Relaxed structures: amorphous Ge17Se63S20

A learned potential made each cell by melting and quenching, and DFT then relaxed it at 0 K.

A cell of the glass, with its volume free (17 Ge, 20 S and 63 Se atoms), relaxed in r2SCAN+rVV10:
100
Lattice="14.4244 0 0 0 14.4244 0 0 0 14.4244" pbc="T T T"
Ge 11.605 1.613 0.016
Ge 11.242 10.288 0.211
Ge 8.048 0.819 0.634
Se 6.693 2.77 0.695
Se 1.515 13.967 0.713
Se 13.173 11.347 1.083
Se 13.513 2.204 1.353
S 13.975 0.039 1.63
Se 7.418 6.482 1.749
Se 10.113 1.137 1.777
Se 3.181 8.904 1.839
Se 6.956 13.506 1.824
Se 10.078 9.159 1.97
S 3.152 4.195 2.051
S 12.441 5.077 2.054
Se 13.815 9.411 2.269
Se 14.38 6.08 2.582
Se 2.875 13.872 2.637
S 4.335 5.626 2.892
Se 8.981 12.861 3.019
Se 6.492 2.926 3.07
Se 4.248 10.571 3.093
Se 2.89 7.225 3.485
Ge 11.787 9.633 3.523
S 2.337 3.144 3.616
S 2.577 11.924 3.604
S 8.442 3.599 3.686
Se 8.498 5.894 3.659
Se 11.703 4.559 4.068
Ge 0.636 4.531 4.285
Se 8.152 11.423 4.627
Se 11.571 11.788 4.638
S 13.333 3.184 4.732
Se 13.762 12.572 4.722
S 11.61 7.991 5.01
Se 0.93 9.127 5
Se 4.838 14.137 5.356
Se 5.556 6.821 5.942
Ge 13.437 8.443 6.22
Se 8.274 0.672 6.283
Se 1.344 5.7 6.3
Se 5.915 3.253 6.603
Ge 7.745 12.792 6.584
Ge 4.395 1.447 6.934
Se 2.097 2.046 6.886
Se 10.277 3.928 6.897
Se 4.374 5.077 6.896
Se 2.142 9.164 7.036
Ge 14.303 11.93 6.987
Se 5.396 12.524 6.961
S 13.823 6.35 7.09
Se 2.222 11.52 7.29
S 11.477 2.164 7.458
Se 6.225 8.146 7.8
Se 12.957 10.163 7.839
Ge 9.818 0.807 8.102
Se 8.539 8.102 8.102
Se 10.842 13.089 8.177
Se 1.798 0.088 8.34
Se 10.997 5.602 8.423
Se 13.963 13.882 8.365
Se 8.839 11.919 8.527
S 4.856 0.548 8.982
Se 9.138 6.327 9.589
S 8.609 1.587 9.825
Se 2.238 5.262 9.977
Se 4.147 2.342 10.131
Se 13.652 7.766 10.195
Se 5.852 5.951 10.313
Se 13.78 3.493 10.389
S 3.054 8.92 10.431
Se 5.771 11.976 10.38
Se 6.216 9.695 10.744
Se 2.051 12.511 10.763
Ge 0.104 5.699 10.947
Ge 3.688 6.802 10.98
S 11.465 14.217 11.311
Se 8.428 9.653 11.443
Ge 9.727 1.14 11.71
Se 0.978 14.351 11.801
Ge 2.94 1.284 11.913
Ge 4.082 12.392 12.021
Se 6.338 4.719 12.23
Ge 13.678 8.222 12.534
Se 14.304 2.789 12.589
Ge 2.761 9.125 12.646
Se 10.644 3.047 12.819
S 8.066 0.213 12.885
S 7.641 6.541 12.943
S 11.565 8.834 12.926
Se 2.16 3.16 13.127
S 0.702 9.785 13.223
Se 4.509 14.419 13.158
Se 14.241 6.029 13.288
Se 3.594 7.009 13.338
Se 12.277 13.975 13.374
Se 8.049 10.384 13.665
Se 4.083 10.766 13.731
Se 9.787 11.95 13.796
S 8.866 6.124 14.42

A cell of the glass, with its volume free (17 Ge, 20 S and 63 Se atoms), relaxed in r2SCAN+rVV10:
100
Lattice="14.4748 0 0 0 14.4748 0 0 0 14.4748" pbc="T T T"
Se 0.981 1.639 0.685
S 7.478 9.433 0.689
Se 2.316 12.002 0.743
Se 4.496 10.898 0.94
Ge 5.022 2.537 1.02
Se 0.572 5.874 0.973
S 3.346 3.923 1.543
Se 13.338 4.351 1.513
S 5.031 7.134 1.645
Se 14.241 9.561 1.573
Ge 9.279 0.263 1.74
Se 7.027 3.474 1.821
Se 14.266 0.059 1.93
Se 8.987 6.238 1.982
Se 10.959 13.068 2.039
S 4.298 0.706 2.089
Se 10.543 2.267 2.074
Ge 7.137 7.715 2.103
Ge 6 13.752 2.059
Ge 4.424 5.352 2.89
Se 1.653 8.899 2.859
Se 12.186 5.76 2.986
Se 5.116 11.774 3.021
Ge 1.127 6.596 3.186
S 7.722 14.434 3.324
Se 6.207 4.182 3.918
Se 1.227 12.079 3.924
S 0.5 14.225 3.994
Ge 11.222 1.47 4.185
S 11.115 13.663 4.156
Se 7.407 8.54 4.307
S 2.881 5.862 4.414
S 13.108 2.544 4.636
Se 13.852 5.914 4.648
Se 5.097 8.828 4.84
Se 10.847 8.165 4.95
Se 10.872 10.476 5.161
Se 9.498 1.768 5.771
Se 13.015 11.075 5.829
Se 2.639 11.822 5.782
Se 8.986 5.512 5.932
Se 6.213 13.524 6.396
Se 7.401 11.474 6.586
Ge 13.366 2.436 6.868
Se 9.87 7.38 7.006
S 1.729 10.267 7.041
Se 1.194 3.021 7.1
Ge 9.981 3.674 7.095
Se 5.305 8.722 7.168
Se 12.99 0.139 7.33
Se 5.886 5.142 7.299
Se 4.839 3.095 7.437
Se 1.15 6.844 7.52
Se 13.428 7.67 7.626
Se 4.232 6.789 7.924
Se 12.114 4.1 8.019
Se 4.585 13.114 8.017
Se 12.714 11.367 8.198
S 8.491 3.104 8.683
Se 1.144 4.773 8.654
Ge 0.557 11.159 8.747
Se 9.44 1.099 8.979
Ge 7.564 11.57 8.965
Se 5.45 2.164 9.543
Se 1.498 13.2 9.465
Ge 13.914 14.423 9.51
Se 7.544 9.276 9.672
S 9.554 12.354 9.674
Ge 13.519 8.337 9.891
Se 6 13.087 9.923
S 3.505 1.435 10.292
S 11.508 9.171 10.443
S 0.794 9.64 10.387
Se -0.001 2.057 10.496
S 9.961 5.873 10.523
Se 12.374 13.323 10.978
Se 9.27 1.072 11.331
S 13.527 6.6 11.319
Se 10.763 4.061 11.47
Se 4.106 7.097 11.471
Ge 11.391 7.246 11.574
Se 8.841 13.158 11.592
Se 8.467 9.781 11.793
Se 12.945 1.924 12.321
Ge 3.27 2.34 12.356
Se 1.948 4.354 12.411
Se 4.599 9.123 12.489
S 13.166 14.29 12.806
Se 7.143 6.301 12.921
Ge 6.862 8.639 13.144
Se 5.486 2.571 13.154
Se 1.377 11.221 13.314
Se 2.208 0.501 13.419
Se 3.455 5.808 13.412
Se 9.597 3.795 13.564
S 10.917 7.439 13.744
S 0.338 9.242 14.013
Ge 9.184 6.08 14.094
Se 8.101 0.546 14.182
Se 6.681 13.101 14.359

A cell of the glass, with its volume free (17 Ge, 20 S and 63 Se atoms), relaxed in r2SCAN+rVV10:
100
Lattice="14.6174 0 0 0 14.6174 0 0 0 14.6174" pbc="T T T"
Ge 9.528 11.551 0.137
Ge 12.562 2.169 0.375
Se 4.094 11.384 0.512
Se 11.909 11.529 0.571
Ge 9.546 0.441 0.731
Ge 8.724 6.644 0.704
Se 5.267 13.579 0.767
Se 6.517 7.543 0.87
Se 0.913 8.971 1.022
Se 3.518 0.298 1.071
Ge 7.438 3.232 1.059
Se 0.695 12.181 1.441
Se 2.229 5.488 1.545
Se 5.158 3.651 1.599
S 10.179 8.11 1.595
Se 0.247 14.429 1.739
Se 8.02 11.277 1.939
S 7.905 1.254 2.017
Ge 13.897 4.252 1.969
Se 9.022 4.697 2.025
Se 11.213 13.984 2.129
Ge 0.817 7.148 2.543
S 1.337 3.731 2.617
Se 12.507 2.506 2.735
S 13.371 6.287 2.696
Ge 8.74 9.225 2.896
Se 6.809 7.875 3.2
Se 2.951 0.007 3.531
Se 4.846 3.093 3.832
Se 4.318 11.043 3.812
Se 13.072 10.69 3.856
Se 4.722 13.388 4.237
Se 10.242 13.662 4.243
Se 1.487 8.025 4.624
S 11.871 8.987 4.593
Se 4.826 5.246 4.821
Se 9.81 9.676 5.021
S 13.356 0.117 5.402
S 11.376 0.516 5.476
Se 14.61 11.324 5.507
Se 1.544 5.927 5.74
Se 9.045 6.498 5.694
Se 8.542 4.214 5.989
Se 13.879 5.437 6.04
Se 4.41 10.157 5.961
Se 7.312 12.364 6.209
Se 6.72 10.096 6.451
Ge 6.287 4.644 6.568
Se 13.733 13.058 6.843
Se 1.832 3.047 7.125
Se 5.757 2.446 7.343
S 6.022 13.472 7.592
Se 13.744 8.479 7.679
Se 9.804 7.13 7.828
Se 5.872 6.585 7.887
Se 13.46 6.177 8.203
Se 11.894 11.075 8.447
Se 9.993 0.198 8.515
Ge 3.747 2.755 8.512
Se 2.751 11.486 8.867
Se 0.503 3.223 9.049
Ge 7.874 6.607 9.132
Se 2.369 9.167 9.083
S 3.363 0.75 9.436
S 0.19 9.13 9.461
Ge 10.477 12.686 9.495
Se 8.436 11.492 9.646
Ge 7.113 13.418 9.581
S 8.418 0.581 10.029
S 4.087 4.41 9.969
Se 5.845 9.352 9.995
Se 11.193 9.422 10.026
Se 8.377 4.491 10.116
Se 14.228 14.542 10.088
Ge 1.415 1.4 10.328
S 7.62 8.168 10.745
S 2.318 12.255 10.907
Se 0.171 12.512 11.23
S 5.578 13.458 11.26
Se 11.419 12.982 11.669
Ge 2.76 4.319 11.772
Se 1.006 5.971 11.818
Se 5.056 10.141 12.059
Ge 11.145 10.659 12.059
Ge 7.668 4.999 12.321
Se 2.196 7.934 12.256
Se 5.721 6.416 12.369
S 6.296 11.936 12.401
Se 1.747 2.281 12.499
S 9.162 10.188 13.047
Se 9.522 6.241 13.133
Se 7.248 2.875 13.299
Se 4.242 4.99 13.523
Se 12.709 9.887 13.633
Se 10.478 2.107 13.922
S 8.709 13.516 13.987
Se 13.649 0.175 14.331
S 13.587 4.059 14.38
S 2.187 12.022 14.372
Se 2.802 8.102 14.53

A cell of the glass, with its volume free (17 Ge, 20 S and 63 Se atoms), relaxed in r2SCAN+rVV10:
100
Lattice="14.5759 0 0 0 14.5759 0 0 0 14.5759" pbc="T T T"
Se 3.184 8.418 0.034
Se 13.146 10.844 0.122
Ge 4.589 6.557 0.413
S 6.109 10.787 0.559
Se 11.003 2.028 0.724
Se 11.091 4.425 0.711
Se 6.714 2.599 0.83
S 8.31 13.573 1.092
S 4.598 14.109 1.082
Se 0.151 4.774 1.41
Ge 4.148 10.08 1.407
Se 2.405 11.71 1.589
Ge 6.286 12.767 1.576
Se 4.321 4.864 2.062
S 0.778 6.79 2.051
Se 8.265 5.282 2.245
Ge 13.524 10.82 2.469
Se 7.604 3.039 2.937
Se 1.199 10.136 2.974
S 12.129 9.281 3.312
Se 10.082 6.179 3.418
Se 6.127 7.751 3.461
Se 10.741 12.686 3.477
Se 13.119 12.907 3.531
Se 4.475 9.437 3.681
Se 6.053 12.576 3.922
Se 3.709 1.024 3.963
Se 5.015 5.854 4.118
Se 0.027 7.342 4.066
Se 11.133 1.981 4.343
Se 5.917 0.3 4.4
Se 8.733 9.614 4.646
Ge 10.903 10.623 4.633
Se 1.658 12.782 4.579
Se 13.422 1.518 4.844
Se 9.288 7.402 5.269
Se 2.197 0.356 5.603
Se 1.653 6.524 5.612
Se 13.29 4.599 5.904
Ge 11.347 3.265 6.324
Se 14.146 10.124 6.524
Se 4.747 11.062 6.561
S 7.982 13.722 6.646
Se 13.071 0.313 6.843
S 12.68 6.591 6.755
Se 11.905 10.847 6.814
Se 0.876 12.015 6.753
Se 9.547 4.516 7.16
Se 2.264 8.178 7.163
Se 4.551 8.823 7.234
Se 2.377 3.93 7.406
Se 4.987 1.263 7.76
Se 5.938 3.428 7.89
Se 9.163 12.284 7.853
S 11.981 1.887 8.001
Ge 11.043 6.093 8.164
Se 4.132 12.387 8.41
Ge 6.869 14.527 8.427
Se 9.694 8.011 8.594
Se 0.413 4.003 8.728
Ge 4.053 4.317 9.015
Se 8.587 1.191 9.558
S 8.282 6.651 9.638
Se 6.07 12.7 9.71
Ge 9.802 13.745 9.673
S 4.42 6.376 9.813
S 12.056 13.927 9.831
Se 0.927 12.85 9.976
Se 2.144 0.291 10.107
Se 11.743 5.366 10.317
S 0.571 7.513 10.317
Se 10.383 10.919 10.571
Se 2.079 9.029 10.732
S 3.45 3.139 10.808
Se 12.503 11.933 10.786
Ge 1.353 4.023 10.907
Se 6.915 3.922 11.266
Ge 9.687 6.088 11.332
S 9.159 12.533 11.46
Ge 5.43 5.74 11.753
Se 0.766 6.076 11.974
Ge 1.586 12.214 12.166
Ge 1.467 0.877 12.335
Se 0.063 2.751 12.432
S 6.423 7.641 12.418
Se 12.281 8.31 12.37
Se 3.941 12.233 12.461
S 6.624 0.229 12.593
Se 0.879 10.025 12.578
Se 8.664 4.458 12.717
Se 9.958 8.01 12.699
S 4.013 5.121 13.372
S 9.975 1.2 13.532
S 3.279 1.501 13.487
Se 0.387 13.724 13.521
Ge 4.607 14.288 13.451
Ge 7.902 0.778 14.38
S 13.077 5.038 14.506
Se 6.837 7.196 14.549
Se 13.141 8.433 14.495

A cell of the glass, with its volume free (17 Ge, 20 S and 63 Se atoms), relaxed in r2SCAN+rVV10:
100
Lattice="14.4439 0 0 0 14.4439 0 0 0 14.4439" pbc="T T T"
S 14.368 5.561 0.076
Se 7.074 10.186 0.345
Se 2.465 11.411 0.279
Se 7.561 2.319 0.441
Se 1.703 2.592 0.422
Se 3.377 7.263 0.526
Se 12.846 8.525 0.461
Se 4.352 12.814 0.517
Ge 13.841 0.151 0.613
Se 7.958 13.377 0.977
Se 11.026 3.738 1.12
S 1.481 0.59 1.312
Se 9.202 0.94 1.365
Ge 2.885 9.377 1.495
Se 9.84 5.674 1.64
S 10.4 10.071 1.621
Ge 8.567 11.214 1.925
Ge 4.254 3.899 2.1
S 12.253 0.041 2.22
Se 4.997 1.617 2.313
Se 1.867 3.993 2.311
Se 12.755 3.801 2.72
S 4.649 9.672 2.877
Se 0.991 9.217 2.983
S 8.541 4.955 3.311
Se 5.205 5.524 3.541
Ge 12.548 1.67 3.731
Se 3.99 11.623 3.67
S 0.628 12.877 3.7
Se 11.522 11.999 3.764
Se 7.597 11.463 4.061
S 3.18 6.367 4.189
S 4.176 1.02 4.275
Ge 1.724 11.032 4.285
Se 0.181 1.777 4.842
Se 7.672 7.847 4.947
Se 11.255 10.038 5.045
Se 10.654 1.257 5.114
Se 9.157 5.931 5.144
Se 5.958 0.615 5.541
S 3.638 7.743 5.568
Ge 0.354 13.993 5.617
Se 7.015 2.695 5.745
Ge 9.148 10.779 5.747
Ge 11.225 13.444 5.659
S 1.392 10.574 6.439
Se 5.077 11.404 6.694
S 3.497 3.335 6.839
Se 8.041 8.999 6.93
S 9.495 12.696 6.903
Se 2.325 14.276 6.867
Se 12.918 4.232 7.144
Se 13.1 13.24 7.086
Ge 2.855 12.009 7.357
Ge 5.65 3.563 7.484
Ge 3.881 6.644 7.544
Se 6.093 5.847 7.841
Se 2.371 4.871 7.971
Se 13.265 2.234 8.399
Se 9.388 4.652 8.752
Ge 11.688 5.242 8.907
Se 11.622 7.642 8.871
Se 5.839 11.201 8.924
S 3.843 8.342 8.99
S 0.435 8.465 9.011
Se 6.523 13.433 9.361
Se 6.324 2.419 9.475
Se 2.756 11.783 9.713
Se 0.39 11.861 9.732
Se 8.72 13.222 10.144
Se 14.254 3.338 10.198
S 13.219 8.236 10.236
Se 3.141 1.265 10.386
Ge 2.15 8.045 10.423
Se 14.246 14.016 10.547
S 4.545 2.974 10.641
S 12.485 4.484 10.897
Se 8.991 5.133 11.018
Se 7.868 9.496 11.186
Se 11.622 11.283 11.282
Se 1.898 5.956 11.511
Se 9.726 3.093 11.936
Se 5.858 6.577 11.864
Se 5.721 8.896 12.044
S 2.493 9.547 11.986
Ge 12.745 13.113 12.174
Se 3.014 0.286 12.471
Se 8.447 13.166 12.497
Se 7.745 2.002 12.557
Se 4.931 13.269 12.756
Se 11.283 0.419 12.888
Ge 8.549 10.807 13.04
Se 0.488 9.153 13.35
Se 13.152 1.78 13.474
Ge 1.436 6.992 13.607
Se 10.868 10.659 13.721
Se 12.537 6.563 13.753
Se 6.533 5.555 13.877
S 13.803 12.567 14.111
Se 4.702 4.053 14.166

A cell of the glass, with its volume free (17 Ge, 20 S and 63 Se atoms), relaxed in r2SCAN+rVV10:
100
Lattice="14.3802 0 0 0 14.3802 0 0 0 14.3802" pbc="T T T"
Se 4.479 11.951 0.551
Se 2.821 8.521 0.726
Se 1.598 0.044 0.973
Se 6.48 10.873 1.139
Se 5.849 5.762 1.17
Ge 7.344 0.634 1.276
Se 12.958 2.45 1.454
Se 9.182 13.5 1.464
Se 0.666 8.769 1.634
S 9.17 6.997 1.815
S 11.666 9.585 1.769
Se 10.634 5.25 1.907
S 3.949 3.009 1.984
Se 8.196 2.711 2.102
S 12.403 13.142 2.082
Se 1.835 12.571 2.366
Ge 2.071 1.855 2.495
Se 0.301 3.482 2.635
Se 9.832 10.387 2.692
Se 5.766 14.165 2.813
Se 7.374 6.727 2.921
Ge 12.296 0.803 3.068
Se 12.361 6.224 3.148
Ge 14.129 12.7 3.467
Ge 4.826 1.792 3.642
Ge 1.11 9.269 3.934
Se 4.07 7.574 3.979
Se 3.416 9.82 4.193
Se 10.366 1.466 4.297
Se 10.45 12.058 4.363
Se 2.789 1.035 4.626
Se 13.949 0.371 4.717
Se 13.971 10.831 4.918
Se 6.272 2.987 5.073
S 0.652 7.472 5.243
Ge 11.693 5.684 5.362
S 9.623 4.844 5.502
Se 2.568 4.459 5.615
Se 5.337 12.168 5.72
Ge 2.723 6.816 5.799
Se 8.934 11.647 6.09
Se 7.325 13.359 6.212
Se 11.292 0.493 6.332
Se 13.236 4.098 6.255
Se 9.67 8.413 6.331
Ge 4.561 3.587 6.621
Se 6.386 6.612 6.649
Se 11.87 7.675 6.667
Ge 8.729 6.316 6.943
S 5.674 10.414 7.07
S 9.427 0.931 7.571
Se 2.314 9.652 7.676
Se 3.733 1.652 7.767
S 3.332 7.677 7.784
Se 11.937 3.563 8.124
Se 14.22 0.069 8.242
Se 5.608 5.013 8.206
Se 1.602 12.86 8.262
Se 10.816 11.951 8.618
S 5.594 0.991 8.694
Se 0.445 9.349 8.993
Se 6.424 11.161 8.986
Se 9.134 5.822 9.24
Se 0.899 4.91 9.442
Ge 9.958 14.057 9.355
Ge 12.928 5.024 9.689
Se 8.448 7.952 9.901
S 12.342 7.189 10.012
Ge 13.22 13.786 10.278
Se 12.321 11.612 10.415
S 11.502 0.805 10.572
Se 5.469 2.273 10.552
Ge 1.791 12.353 10.609
Se 6.224 7.616 10.66
Se 4.9 10.803 10.745
Se 8.051 13.66 10.69
S 7.516 2.92 10.939
Se 1.166 10.084 11.11
S 3.908 12.719 11.276
Se 3.663 5.407 11.645
S 12.242 4.283 11.702
Ge 1.292 5.136 11.769
Se 0.523 13.881 11.936
Ge 12.466 6.48 12.127
Ge 8.076 1.129 12.206
Se 2.832 2.247 12.601
Se 10.872 9.487 12.582
Se 6.284 8.144 12.91
S 0.919 3.263 12.987
Se 0.251 6.885 13.007
S 4.183 3.892 13.185
Se 10.053 1.94 13.292
Se 10.682 7.33 13.415
S 6.383 0.722 13.64
S 6.915 6.125 13.748
Se 3.209 10.359 13.724
Se 8.03 10.773 13.798
S 9.193 12.747 13.822
Se 8.708 3.548 14.337
Se 12.249 10.535 14.264
